Relaxed structures from a DFT study of Mo on Rh's site at the 1/2⟨110⟩ edge dislocation in Rh (Fm-3m)

They can include metastable forms and reference structures, such as a clean host or a free molecule. Learned potentials proposed many of the starting structures, and made any amorphous part.

The defect in the dipole's cell (MoRh743), relaxed in PBEsol with the first 500 atoms held:
744
Lattice="41.6992 0 0 0.0692 26.1953 2.3156 0 0 9.2623" pbc="T T T"
Rh 16.78 1.034 0.742
Rh 36.153 1.019 0.745
Rh 14 1.176 0.719
Rh 38.925 1.153 0.724
Rh 0.006 1.285 0.7
Rh 11.214 1.309 0.691
Rh 2.791 1.379 0.671
Rh 5.601 1.407 0.656
Rh 8.422 1.389 0.664
Rh 30.493 7.317 0.715
Rh 33.156 7.396 0.716
Rh 35.806 7.503 0.72
Rh 38.43 7.634 0.739
Rh 25.084 0.738 0.801
Rh 27.861 0.737 0.801
Rh 22.314 0.795 0.788
Rh 30.628 0.792 0.788
Rh 19.55 0.901 0.766
Rh 33.389 0.894 0.767
Rh 14.578 7.658 0.751
Rh 12.017 7.824 0.811
Rh 41.007 7.792 0.788
Rh 1.848 7.905 0.868
Rh 4.384 7.889 0.949
Rh 9.481 7.899 0.9
Rh 6.939 7.875 0.963
Rh 7.033 3.547 1.344
Rh 12.718 3.399 1.441
Rh 1.308 3.503 1.411
Rh 9.903 3.521 1.391
Rh 4.162 3.551 1.354
Rh 23.738 2.932 1.529
Rh 26.478 2.904 1.532
Rh 29.216 2.93 1.529
Rh 20.998 3.008 1.517
Rh 31.953 3.004 1.519
Rh 18.252 3.119 1.499
Rh 34.696 3.109 1.502
Rh 37.447 3.234 1.481
Rh 15.493 3.253 1.474
Rh 40.213 3.371 1.452
Rh 31.776 9.541 1.483
Rh 34.407 9.638 1.492
Rh 37.022 9.764 1.509
Rh 13.395 9.936 1.548
Rh 39.62 9.91 1.537
Rh 34.248 16.243 1.51
Rh 36.844 16.389 1.54
Rh 0.509 10.043 1.577
Rh 3.093 10.103 1.615
Rh 5.663 10.103 1.632
Rh 8.229 10.099 1.623
Rh 10.809 10.058 1.59
Rh 39.457 16.518 1.558
Rh 0.388 16.619 1.567
Rh 10.941 16.633 1.568
Rh 3.026 16.684 1.574
Rh 5.665 16.708 1.577
Rh 8.304 16.691 1.575
Rh 5.607 5.671 1.94
Rh 2.731 5.662 2.002
Rh 8.459 5.662 1.965
Rh 11.401 5.601 2.108
Rh 16.992 5.339 2.244
Rh 35.967 5.327 2.25
Rh 14.24 5.472 2.208
Rh 38.702 5.452 2.223
Rh 41.498 5.583 2.156
Rh 7.062 25.436 2.25
Rh 22.426 5.138 2.272
Rh 25.132 5.09 2.277
Rh 27.836 5.09 2.277
Rh 30.541 5.136 2.273
Rh 19.714 5.225 2.262
Rh 33.25 5.219 2.264
Rh 33.052 11.78 2.257
Rh 35.662 11.901 2.276
Rh 38.263 12.043 2.299
Rh 12.157 12.201 2.336
Rh 40.862 12.181 2.328
Rh 35.438 18.519 2.309
Rh 38.056 18.652 2.33
Rh 1.667 18.846 2.336
Rh 40.704 18.763 2.335
Rh 4.334 18.893 2.336
Rh 7.002 18.897 2.336
Rh 9.669 18.858 2.336
Rh 34.92 25 2.33
Rh 37.693 25.135 2.309
Rh 15.367 25.154 2.306
Rh 12.598 25.284 2.283
Rh 40.458 25.262 2.287
Rh 1.52 25.368 2.266
Rh 4.286 25.429 2.251
Rh 9.834 25.385 2.261
Rh 1.765 12.274 2.36
Rh 4.365 12.309 2.383
Rh 6.959 12.308 2.386
Rh 9.555 12.281 2.368
Rh 29.353 24.784 2.384
Rh 32.139 24.871 2.355
Rh 15.391 1.105 3.046
Rh 37.538 1.086 3.05
Rh 12.607 1.247 3.021
Rh 40.314 1.221 3.028
Rh 1.398 1.339 3
Rh 4.191 1.401 2.976
Rh 7.014 1.404 2.972
Rh 9.82 1.358 2.991
Rh 29.16 7.291 3.031
Rh 31.826 7.352 3.031
Rh 34.484 7.447 3.033
Rh 15.878 7.583 3.05
Rh 37.122 7.566 3.042
Rh 34.305 14.039 3.05
Rh 26.473 0.73 3.118
Rh 20.932 0.843 3.093
Rh 23.698 0.76 3.112
Rh 29.246 0.758 3.112
Rh 32.009 0.839 3.093
Rh 18.166 0.966 3.069
Rh 34.77 0.955 3.071
Rh 13.291 7.742 3.093
Rh 39.725 7.71 3.074
Rh 0.58 7.864 3.14
Rh 36.904 14.182 3.078
Rh 39.507 14.319 3.099
Rh 0.423 14.427 3.116
Rh 10.9 14.44 3.12
Rh 3.044 14.491 3.131
Rh 5.663 14.512 3.139
Rh 8.281 14.496 3.134
Rh 36.52 20.767 3.131
Rh 39.245 20.887 3.111
Rh 0.26 20.987 3.099
Rh 11.084 21.003 3.098
Rh 2.967 21.057 3.092
Rh 5.671 21.086 3.089
Rh 8.376 21.067 3.091
Rh 3.115 7.908 3.229
Rh 10.748 7.88 3.169
Rh 33.753 20.635 3.176
Rh 5.66 7.875 3.282
Rh 8.213 7.888 3.255
Rh 2.727 3.541 3.696
Rh 5.598 3.55 3.658
Rh 8.47 3.543 3.677
Rh 11.318 3.47 3.736
Rh 25.108 2.911 3.847
Rh 27.847 2.91 3.847
Rh 22.369 2.965 3.84
Rh 30.584 2.962 3.841
Rh 19.627 3.06 3.824
Rh 33.324 3.054 3.827
Rh 16.875 3.184 3.803
Rh 36.07 3.17 3.808
Rh 14.108 3.325 3.774
Rh 38.828 3.302 3.783
Rh 41.604 3.441 3.75
Rh 33.093 9.586 3.803
Rh 35.717 9.698 3.815
Rh 38.323 9.835 3.837
Rh 35.545 16.317 3.842
Rh 1.567 23.199 3.843
Rh 9.782 23.215 3.841
Rh 4.304 23.256 3.836
Rh 7.043 23.263 3.835
Rh 12.102 10.006 3.884
Rh 40.914 9.983 3.872
Rh 1.802 10.084 3.913
Rh 4.38 10.106 3.942
Rh 6.945 10.101 3.946
Rh 9.517 10.087 3.924
Rh 38.149 16.457 3.866
Rh 40.77 16.573 3.879
Rh 1.706 16.656 3.886
Rh 4.346 16.701 3.892
Rh 6.985 16.704 3.892
Rh 9.623 16.667 3.887
Rh 32.239 22.713 3.938
Rh 35.018 22.852 3.903
Rh 37.778 22.985 3.877
Rh 12.524 23.124 3.856
Rh 40.526 23.104 3.858
Rh 9.921 5.642 4.338
Rh 4.181 5.672 4.271
Rh 7.027 5.668 4.258
Rh 1.252 5.631 4.398
Rh 15.623 5.404 4.545
Rh 12.839 5.542 4.488
Rh 40.089 5.519 4.515
Rh 23.779 5.109 4.591
Rh 26.484 5.084 4.593
Rh 29.188 5.107 4.591
Rh 21.071 5.178 4.583
Rh 31.895 5.173 4.585
Rh 18.355 5.279 4.57
Rh 34.607 5.27 4.573
Rh 37.33 5.388 4.554
Rh 34.359 11.836 4.581
Rh 36.964 11.971 4.602
Rh 39.562 12.115 4.629
Rh 34.145 18.441 4.602
Rh 36.742 18.589 4.638
Rh 39.378 18.711 4.65
Rh 16.755 25.083 4.633
Rh 36.308 25.068 4.635
Rh 13.981 25.221 4.61
Rh 39.076 25.2 4.614
Rh 0.14 25.319 4.592
Rh 11.216 25.34 4.587
Rh 2.901 25.405 4.573
Rh 5.673 25.44 4.565
Rh 8.449 25.417 4.569
Rh 0.464 12.235 4.659
Rh 10.856 12.248 4.668
Rh 3.066 12.298 4.689
Rh 5.662 12.311 4.703
Rh 8.256 12.3 4.695
Rh 0.334 18.808 4.651
Rh 11.001 18.823 4.651
Rh 3 18.874 4.652
Rh 5.669 18.9 4.652
Rh 8.336 18.883 4.652
Rh 30.748 24.82 4.686
Rh 33.53 24.933 4.658
Rh 0.006 1.285 5.331
Rh 11.214 1.309 5.322
Rh 2.791 1.379 5.302
Rh 5.601 1.407 5.287
Rh 8.422 1.389 5.295
Rh 30.493 7.317 5.347
Rh 33.156 7.396 5.347
Rh 25.084 0.738 5.432
Rh 27.861 0.737 5.432
Rh 22.314 0.795 5.419
Rh 30.628 0.792 5.419
Rh 19.55 0.901 5.397
Rh 33.389 0.894 5.398
Rh 16.78 1.034 5.373
Rh 36.153 1.019 5.376
Rh 14 1.176 5.35
Rh 38.925 1.153 5.355
Rh 35.806 7.503 5.351
Rh 38.43 7.634 5.37
Rh 14.578 7.658 5.382
Rh 12.017 7.824 5.443
Rh 41.007 7.792 5.419
Rh 35.604 14.11 5.38
Rh 38.204 14.253 5.405
Rh 40.813 14.378 5.423
Rh 1.733 14.465 5.44
Rh 9.59 14.474 5.443
Rh 37.885 20.829 5.435
Rh 40.603 20.94 5.42
Rh 1.614 21.026 5.41
Rh 9.729 21.04 5.409
Rh 12.44 20.958 5.419
Rh 4.32 21.077 5.406
Rh 7.023 21.083 5.405
Rh 1.848 7.905 5.5
Rh 9.481 7.899 5.531
Rh 4.354 14.506 5.452
Rh 6.972 14.509 5.454
Rh 35.145 20.702 5.464
Rh 4.384 7.889 5.58
Rh 6.939 7.875 5.594
Rh 1.308 3.503 6.042
Rh 7.033 3.547 5.975
Rh 9.903 3.521 6.022
Rh 4.162 3.551 5.985
Rh 20.998 3.008 6.148
Rh 18.252 3.119 6.13
Rh 34.696 3.109 6.133
Rh 37.447 3.234 6.112
Rh 15.493 3.252 6.105
Rh 12.718 3.399 6.072
Rh 40.213 3.371 6.083
Rh 31.776 9.541 6.114
Rh 34.407 9.638 6.123
Rh 37.022 9.764 6.14
Rh 34.248 16.243 6.141
Rh 5.673 23.266 6.15
Rh 23.738 2.932 6.16
Rh 26.478 2.904 6.163
Rh 29.216 2.93 6.161
Rh 31.953 3.004 6.15
Rh 13.395 9.936 6.179
Rh 39.62 9.91 6.169
Rh 0.509 10.043 6.208
Rh 3.093 10.103 6.246
Rh 10.809 10.058 6.221
Rh 36.844 16.389 6.171
Rh 39.457 16.518 6.189
Rh 0.388 16.619 6.198
Rh 10.941 16.633 6.199
Rh 3.026 16.684 6.205
Rh 5.665 16.708 6.208
Rh 8.304 16.691 6.206
Rh 33.633 22.782 6.235
Rh 36.4 22.92 6.205
Rh 39.153 23.047 6.183
Rh 13.897 23.066 6.181
Rh 0.198 23.155 6.166
Rh 2.935 23.233 6.154
Rh 8.413 23.245 6.153
Rh 11.152 23.174 6.163
Rh 5.663 10.103 6.263
Rh 8.229 10.099 6.254
Rh 2.731 5.662 6.633
Rh 5.607 5.671 6.571
Rh 8.459 5.662 6.597
Rh 11.401 5.601 6.739
Rh 14.24 5.472 6.839
Rh 41.498 5.583 6.787
Rh 22.426 5.138 6.903
Rh 25.132 5.09 6.908
Rh 27.836 5.09 6.908
Rh 30.541 5.136 6.904
Rh 19.714 5.225 6.893
Rh 33.25 5.219 6.895
Rh 16.992 5.339 6.875
Rh 35.967 5.327 6.881
Rh 38.702 5.452 6.854
Rh 33.052 11.78 6.888
Rh 35.662 11.901 6.907
Rh 38.263 12.043 6.93
Rh 35.438 18.519 6.94
Rh 37.693 25.135 6.94
Rh 15.367 25.154 6.937
Rh 12.598 25.284 6.914
Rh 40.458 25.262 6.919
Rh 1.52 25.368 6.897
Rh 4.286 25.429 6.883
Rh 7.062 25.436 6.881
Rh 9.834 25.385 6.892
Rh 12.157 12.201 6.967
Rh 40.862 12.181 6.959
Rh 1.765 12.274 6.991
Rh 4.365 12.309 7.014
Rh 6.959 12.308 7.017
Rh 9.555 12.281 6.999
Rh 38.056 18.652 6.961
Rh 1.667 18.846 6.967
Rh 40.704 18.763 6.967
Rh 4.334 18.893 6.967
Rh 7.002 18.897 6.967
Rh 9.669 18.858 6.967
Rh 29.353 24.784 7.015
Rh 32.139 24.871 6.986
Rh 34.92 25 6.961
Rh 1.398 1.339 7.631
Rh 4.191 1.401 7.607
Rh 7.014 1.404 7.603
Rh 9.82 1.358 7.622
Rh 26.473 0.73 7.749
Rh 20.932 0.843 7.724
Rh 23.698 0.76 7.743
Rh 29.246 0.758 7.742
Rh 32.009 0.839 7.724
Rh 18.166 0.966 7.7
Rh 34.77 0.955 7.702
Rh 15.391 1.105 7.677
Rh 37.538 1.086 7.681
Rh 12.607 1.247 7.652
Rh 40.314 1.221 7.659
Rh 29.16 7.291 7.662
Rh 31.826 7.352 7.662
Rh 34.484 7.447 7.663
Rh 15.878 7.583 7.681
Rh 37.122 7.566 7.673
Rh 13.291 7.742 7.723
Rh 39.725 7.71 7.705
Rh 34.305 14.039 7.682
Rh 36.904 14.182 7.709
Rh 39.507 14.319 7.73
Rh 0.423 14.427 7.747
Rh 39.245 20.887 7.742
Rh 0.26 20.987 7.73
Rh 11.084 21.003 7.729
Rh 2.967 21.057 7.723
Rh 5.671 21.086 7.721
Rh 8.376 21.067 7.722
Rh 0.58 7.864 7.771
Rh 10.748 7.88 7.8
Rh 10.9 14.44 7.751
Rh 3.044 14.491 7.762
Rh 5.663 14.512 7.77
Rh 8.281 14.496 7.765
Rh 33.753 20.635 7.808
Rh 36.52 20.767 7.763
Rh 3.115 7.909 7.86
Rh 5.66 7.875 7.913
Rh 8.213 7.888 7.885
Rh 2.727 3.541 8.327
Rh 5.598 3.55 8.288
Rh 8.47 3.543 8.308
Rh 16.874 3.183 8.434
Rh 36.07 3.17 8.439
Rh 14.108 3.325 8.405
Rh 38.828 3.302 8.414
Rh 41.604 3.441 8.381
Rh 11.318 3.469 8.366
Rh 33.093 9.586 8.434
Rh 35.717 9.698 8.446
Rh 25.108 2.911 8.478
Rh 27.847 2.91 8.478
Rh 22.369 2.965 8.471
Rh 30.584 2.962 8.472
Rh 19.627 3.06 8.455
Rh 33.324 3.054 8.457
Rh 38.323 9.835 8.468
Rh 12.102 10.006 8.515
Rh 40.914 9.983 8.503
Rh 1.802 10.084 8.544
Rh 35.545 16.317 8.473
Rh 38.149 16.457 8.497
Rh 40.77 16.573 8.51
Rh 1.706 16.656 8.517
Rh 4.346 16.701 8.523
Rh 6.985 16.704 8.523
Rh 9.623 16.667 8.518
Rh 35.018 22.852 8.534
Rh 37.778 22.985 8.508
Rh 12.524 23.124 8.487
Rh 40.526 23.104 8.489
Rh 1.567 23.199 8.474
Rh 9.782 23.215 8.472
Rh 4.304 23.256 8.467
Rh 7.043 23.263 8.466
Rh 4.38 10.106 8.573
Rh 6.945 10.101 8.577
Rh 9.517 10.087 8.555
Rh 32.239 22.713 8.569
Rh 4.181 5.672 8.902
Rh 7.027 5.668 8.889
Rh 1.251 5.631 9.029
Rh 9.921 5.642 8.969
Rh 12.839 5.542 9.119
Rh 40.089 5.519 9.145
Rh 23.779 5.109 9.221
Rh 26.484 5.084 9.224
Rh 29.188 5.107 9.222
Rh 21.071 5.178 9.214
Rh 31.895 5.173 9.216
Rh 18.355 5.279 9.201
Rh 34.607 5.27 9.204
Rh 15.623 5.404 9.176
Rh 37.33 5.388 9.185
Rh 34.359 11.836 9.212
Rh 36.964 11.971 9.233
Rh 34.145 18.441 9.233
Rh 13.981 25.221 9.241
Rh 39.076 25.2 9.245
Rh 0.14 25.319 9.223
Rh 11.216 25.34 9.218
Rh 2.901 25.405 9.204
Rh 5.673 25.44 9.196
Rh 8.449 25.417 9.2
Rh 39.562 12.115 9.259
Rh 0.464 12.235 9.29
Rh 10.856 12.248 9.299
Rh 3.066 12.298 9.32
Rh 5.662 12.311 9.334
Rh 8.256 12.3 9.326
Rh 36.742 18.589 9.269
Rh 39.378 18.711 9.28
Rh 0.334 18.808 9.282
Rh 11.001 18.823 9.282
Rh 3 18.874 9.282
Rh 5.669 18.9 9.283
Rh 8.336 18.883 9.282
Rh 30.748 24.82 9.317
Rh 33.53 24.933 9.288
Rh 16.755 25.083 9.264
Rh 36.308 25.068 9.266
Rh 35.604 14.11 10.011
Rh 38.204 14.253 10.035
Rh 1.614 21.026 10.041
Rh 9.729 21.04 10.04
Rh 12.44 20.958 10.05
Rh 4.32 21.078 10.036
Rh 7.023 21.083 10.036
Rh 40.813 14.378 10.054
Rh 1.733 14.465 10.071
Rh 4.354 14.506 10.083
Rh 6.972 14.509 10.085
Rh 9.59 14.474 10.074
Rh 35.145 20.702 10.095
Rh 37.885 20.829 10.066
Rh 40.603 20.94 10.051
Rh 36.4 22.92 10.836
Rh 39.153 23.047 10.813
Rh 13.897 23.066 10.812
Rh 0.198 23.155 10.796
Rh 2.935 23.233 10.785
Rh 8.413 23.245 10.784
Rh 11.152 23.174 10.794
Rh 5.673 23.266 10.781
Rh 33.633 22.782 10.866
Rh 22.492 7.321 0.715
Rh 25.158 7.275 0.715
Rh 27.826 7.275 0.715
Rh 19.832 7.402 0.717
Rh 17.189 7.516 0.725
Rh 29.082 16.067 1.433
Rh 21.223 9.546 1.484
Rh 23.86 9.483 1.477
Rh 26.498 9.463 1.474
Rh 29.138 9.481 1.477
Rh 18.597 9.649 1.495
Rh 15.987 9.782 1.515
Rh 21.363 16.127 1.452
Rh 31.663 16.115 1.47
Rh 18.773 16.252 1.503
Rh 16.176 16.405 1.538
Rh 13.566 16.535 1.557
Rh 25.238 18.297 2.096
Rh 27.792 18.285 2.097
Rh 25.192 11.667 2.228
Rh 27.812 11.663 2.228
Rh 30.432 11.698 2.241
Rh 22.688 18.279 2.161
Rh 30.33 18.263 2.172
Rh 20.15 18.366 2.244
Rh 22.575 11.689 2.251
Rh 19.96 11.79 2.256
Rh 17.35 11.914 2.276
Rh 14.753 12.064 2.303
Rh 32.868 18.36 2.255
Rh 17.588 18.529 2.301
Rh 14.973 18.67 2.327
Rh 12.329 18.78 2.334
Rh 18.148 25.01 2.329
Rh 23.724 24.789 2.387
Rh 26.541 24.765 2.396
Rh 20.931 24.877 2.358
Rh 23.825 7.292 3.03
Rh 26.492 7.27 3.03
Rh 21.16 7.356 3.031
Rh 18.507 7.455 3.035
Rh 21.311 13.936 3.015
Rh 23.91 13.878 2.987
Rh 26.505 13.863 2.976
Rh 29.102 13.87 2.989
Rh 31.705 13.924 3.018
Rh 18.712 14.049 3.046
Rh 16.115 14.199 3.077
Rh 13.513 14.338 3.1
Rh 16.528 20.783 3.134
Rh 13.799 20.906 3.111
Rh 19.302 20.645 3.189
Rh 22.213 20.54 3.333
Rh 30.872 20.531 3.307
Rh 25.112 20.506 3.419
Rh 27.956 20.499 3.417
Rh 25.241 16.074 3.734
Rh 27.797 16.067 3.737
Rh 22.541 9.509 3.797
Rh 25.179 9.469 3.79
Rh 27.819 9.467 3.789
Rh 30.458 9.506 3.795
Rh 19.909 9.594 3.804
Rh 17.289 9.712 3.818
Rh 14.689 9.858 3.845
Rh 22.652 16.09 3.759
Rh 30.371 16.081 3.764
Rh 20.051 16.181 3.8
Rh 32.956 16.172 3.805
Rh 17.472 16.33 3.839
Rh 14.873 16.474 3.863
Rh 12.254 16.589 3.878
Rh 20.826 22.717 3.945
Rh 18.038 22.864 3.906
Rh 15.275 23.003 3.877
Rh 23.67 22.633 4.004
Rh 26.54 22.623 4.025
Rh 29.408 22.626 3.994
Rh 23.958 18.276 4.433
Rh 26.513 18.298 4.402
Rh 29.063 18.267 4.444
Rh 26.503 11.66 4.542
Rh 29.122 11.675 4.549
Rh 21.422 18.299 4.516
Rh 31.597 18.294 4.531
Rh 21.265 11.742 4.567
Rh 23.886 11.68 4.553
Rh 31.743 11.733 4.564
Rh 18.651 11.847 4.58
Rh 16.05 11.988 4.604
Rh 13.455 12.137 4.635
Rh 18.876 18.446 4.594
Rh 16.285 18.604 4.634
Rh 13.654 18.729 4.647
Rh 22.325 24.824 4.688
Rh 25.129 24.772 4.71
Rh 27.951 24.768 4.708
Rh 19.539 24.94 4.659
Rh 22.492 7.321 5.345
Rh 25.158 7.274 5.346
Rh 27.824 7.277 5.347
Rh 19.832 7.401 5.348
Rh 22.612 13.899 5.312
Rh 25.21 13.865 5.296
Rh 27.802 13.863 5.297
Rh 30.403 13.889 5.318
Rh 20.009 13.981 5.348
Rh 33.006 13.975 5.35
Rh 17.19 7.518 5.356
Rh 17.414 14.123 5.379
Rh 14.815 14.271 5.405
Rh 12.207 14.394 5.426
Rh 15.161 20.847 5.436
Rh 32.337 20.574 5.541
Rh 17.908 20.714 5.472
Rh 20.737 20.58 5.561
Rh 23.695 20.52 5.705
Rh 26.532 20.503 5.744
Rh 29.397 20.505 5.697
Rh 21.225 9.545 6.116
Rh 23.859 9.483 6.109
Rh 26.5 9.461 6.104
Rh 29.139 9.481 6.107
Rh 18.596 9.647 6.126
Rh 15.986 9.782 6.146
Rh 21.362 16.12 6.109
Rh 23.938 16.074 6.07
Rh 26.51 16.069 6.05
Rh 29.081 16.066 6.061
Rh 31.663 16.115 6.099
Rh 18.771 16.249 6.137
Rh 16.176 16.404 6.167
Rh 13.566 16.535 6.187
Rh 19.429 22.788 6.239
Rh 16.655 22.935 6.206
Rh 25.111 22.635 6.336
Rh 27.973 22.621 6.333
Rh 22.24 22.657 6.287
Rh 30.833 22.655 6.278
Rh 25.229 18.302 6.72
Rh 27.79 18.282 6.73
Rh 22.678 18.265 6.799
Rh 30.329 18.263 6.802
Rh 25.201 11.649 6.856
Rh 22.576 11.71 6.873
Rh 27.814 11.662 6.859
Rh 30.433 11.697 6.872
Rh 19.951 11.771 6.884
Rh 17.349 11.914 6.907
Rh 14.752 12.063 6.935
Rh 20.149 18.366 6.875
Rh 32.867 18.36 6.886
Rh 17.585 18.527 6.935
Rh 14.972 18.67 6.958
Rh 12.329 18.78 6.965
Rh 23.722 24.789 7.017
Rh 26.542 24.766 7.029
Rh 20.932 24.876 6.988
Rh 18.146 25.011 6.961
Rh 21.313 13.943 7.649
Rh 23.906 13.893 7.623
Rh 26.506 13.858 7.607
Rh 29.103 13.867 7.62
Rh 31.705 13.924 7.649
Rh 23.824 7.293 7.661
Rh 26.492 7.269 7.662
Rh 21.161 7.357 7.662
Rh 18.507 7.455 7.667
Rh 18.71 14.046 7.678
Rh 16.114 14.197 7.707
Rh 13.513 14.337 7.731
Rh 13.799 20.906 7.742
Rh 19.312 20.643 7.823
Rh 16.529 20.783 7.766
Rh 30.872 20.531 7.937
Rh 22.212 20.538 7.959
Rh 27.956 20.499 8.047
Rh 25.111 20.504 8.055
Rh 22.541 9.516 8.428
Rh 25.179 9.467 8.423
Rh 27.818 9.467 8.421
Rh 30.458 9.506 8.426
Rh 19.909 9.592 8.437
Mo 22.659 16.115 8.388
Rh 25.22 16.071 8.365
Rh 27.81 16.066 8.368
Rh 30.371 16.08 8.395
Rh 20.077 16.175 8.429
Rh 32.952 16.171 8.436
Rh 17.29 9.712 8.45
Rh 14.689 9.858 8.477
Rh 17.462 16.331 8.47
Rh 14.875 16.473 8.495
Rh 12.258 16.589 8.509
Rh 18.04 22.862 8.536
Rh 15.275 23.003 8.508
Rh 23.667 22.632 8.631
Rh 29.409 22.625 8.625
Rh 20.829 22.718 8.575
Rh 26.537 22.622 8.658
Rh 26.52 18.297 9.03
Rh 21.418 18.298 9.141
Rh 23.976 18.272 9.078
Rh 29.066 18.269 9.076
Rh 21.268 11.746 9.195
Rh 23.884 11.684 9.18
Rh 26.501 11.661 9.173
Rh 29.122 11.675 9.18
Rh 31.743 11.733 9.195
Rh 18.654 11.848 9.212
Rh 16.051 11.988 9.236
Rh 31.598 18.294 9.163
Rh 18.872 18.445 9.226
Rh 13.455 12.137 9.266
Rh 16.283 18.606 9.266
Rh 13.653 18.729 9.278
Rh 22.326 24.825 9.32
Rh 25.128 24.77 9.341
Rh 27.952 24.768 9.34
Rh 19.539 24.941 9.289
Rh 22.612 13.915 9.937
Rh 25.211 13.864 9.929
Rh 27.803 13.864 9.925
Rh 30.404 13.889 9.949
Rh 20.01 13.984 9.98
Rh 33.006 13.974 9.981
Rh 17.414 14.125 10.008
Rh 14.816 14.271 10.036
Rh 12.207 14.394 10.057
Rh 17.912 20.715 10.102
Rh 15.16 20.848 10.068
Rh 20.74 20.602 10.21
Rh 32.336 20.574 10.173
Rh 23.666 20.514 10.339
Rh 29.397 20.506 10.328
Rh 26.533 20.502 10.374
Rh 23.937 16.082 10.675
Rh 26.512 16.071 10.678
Rh 16.655 22.935 10.837
Rh 22.241 22.67 10.922
Rh 30.833 22.656 10.91
Rh 19.429 22.79 10.87
Rh 25.102 22.625 10.967
Rh 27.974 22.62 10.964
